Relaxed structures: Pm-3m HfRu(110) on P63/mmc Pm(0001)

4 cells of HfRu(110) on 5 of Pm(0001), with [001] along [1-100]; the film is strained by +0.5% and −1.5% in the plane and +0.3% along its normal. The learned potential PET-MAD placed the film on the substrate, for up to three pairs of terminations. DFT then relaxed up to 6 Å on each side of the interface, with the rest of the substrate held and the rest of the film rigid, and the same atoms of each slab alone.

The interface (24 Hf, 20 Pm and 24 Ru atoms), relaxed in r2SCAN+rVV10:
68
Lattice="0 6.3401 0 -9.1512 -3.1701 0 0 0 38.4" pbc="T T F"
Pm -9.136 -1.063 7.671
Pm -5.476 -1.063 7.671
Pm -7.306 2.107 7.671
Pm -3.645 2.107 7.671
Pm -1.815 5.277 7.671
Pm -7.302 -0.009 10.529
Pm -3.641 -0.009 10.529
Pm -9.132 3.161 10.529
Pm -5.472 3.161 10.529
Pm -1.811 3.161 10.529
Pm -5.528 1.12 13.403
Pm -1.82 1.11 13.377
Pm -7.332 -2.059 13.457
Pm -9.137 1.088 13.513
Pm -3.652 4.216 13.576
Pm -3.654 0.342 16.123
Pm -0.203 0.114 16.395
Pm -7.062 0.096 16.453
Pm -5.654 3.251 16.514
Pm -1.679 3.214 16.559
Hf -8.363 -1.185 19.113
Hf -3.756 -1.161 19.066
Ru -1.438 0.449 19.134
Hf -8.279 1.987 19.126
Hf -3.744 2.009 19.077
Ru -6.052 0.434 19.168
Ru -6.039 3.615 19.234
Ru -1.457 3.63 19.251
Ru -8.334 -2.738 21.423
Hf -6.034 -1.152 21.383
Ru -8.315 0.433 21.426
Ru -3.746 0.431 21.399
Hf -6.024 2.01 21.394
Hf -1.471 2.007 21.39
Ru -3.75 3.607 21.414
Hf -1.465 5.193 21.381
Hf -8.326 -1.155 23.694
Hf -3.749 -1.155 23.691
Ru -6.032 0.43 23.7
Ru -1.464 0.429 23.699
Hf -8.325 2.015 23.695
Hf -3.748 2.015 23.695
Ru -6.038 3.601 23.693
Ru -1.462 3.6 23.691
Ru -8.325 -2.74 25.969
Hf -6.037 -1.155 25.969
Ru -8.325 0.43 25.969
Ru -3.749 0.43 25.969
Hf -6.037 2.015 25.969
Hf -1.462 2.015 25.969
Ru -3.749 3.6 25.969
Hf -1.462 5.185 25.969
Hf -8.324 -1.156 28.303
Hf -3.748 -1.156 28.303
Ru -6.037 0.428 28.259
Ru -1.461 0.428 28.259
Hf -8.324 2.014 28.303
Hf -3.748 2.014 28.303
Ru -6.037 3.598 28.259
Ru -1.461 3.598 28.259
Ru -8.325 -2.743 30.379
Ru -8.325 0.427 30.379
Ru -3.75 0.427 30.379
Ru -3.75 3.597 30.379
Hf -6.037 -1.156 30.602
Hf -6.037 2.014 30.602
Hf -1.461 2.014 30.602
Hf -1.461 5.184 30.602

The strained slab of Pm-3m HfRu(110) alone (24 Hf and 24 Ru atoms), relaxed in r2SCAN+rVV10:
48
Lattice="0 6.3401 0 -9.1512 -3.1701 0 0 0 25.6" pbc="T T F"
Hf -8.361 -1.173 7.081
Hf -3.785 -1.173 7.08
Hf -8.36 1.997 7.081
Hf -3.785 1.997 7.081
Ru -6.072 0.412 7.255
Ru -1.496 0.412 7.255
Ru -6.072 3.582 7.255
Ru -1.496 3.582 7.255
Ru -8.36 -2.758 9.389
Hf -6.072 -1.173 9.36
Ru -8.36 0.412 9.389
Ru -3.784 0.412 9.389
Hf -6.072 1.997 9.361
Hf -1.497 1.997 9.361
Ru -3.784 3.582 9.389
Hf -1.497 5.167 9.361
Hf -8.36 -1.173 11.662
Hf -3.785 -1.173 11.662
Ru -6.072 0.412 11.678
Ru -1.497 0.412 11.678
Hf -8.36 1.997 11.662
Hf -3.784 1.997 11.662
Ru -6.072 3.582 11.678
Ru -1.497 3.582 11.678
Ru -8.36 -2.757 13.94
Hf -6.072 -1.172 13.94
Ru -8.36 0.413 13.94
Ru -3.785 0.412 13.94
Hf -6.072 1.998 13.94
Hf -1.497 1.998 13.94
Ru -3.785 3.583 13.94
Hf -1.497 5.168 13.94
Ru -6.072 0.41 16.23
Ru -1.496 0.41 16.23
Ru -6.072 3.58 16.23
Ru -1.496 3.58 16.23
Hf -8.359 -1.173 16.274
Hf -3.783 -1.173 16.274
Hf -8.359 1.997 16.274
Hf -3.783 1.997 16.274
Ru -8.36 -2.76 18.35
Ru -8.36 0.41 18.35
Ru -3.785 0.41 18.35
Ru -3.785 3.58 18.35
Hf -6.072 -1.173 18.573
Hf -6.072 1.996 18.573
Hf -1.496 1.996 18.573
Hf -1.496 5.167 18.573
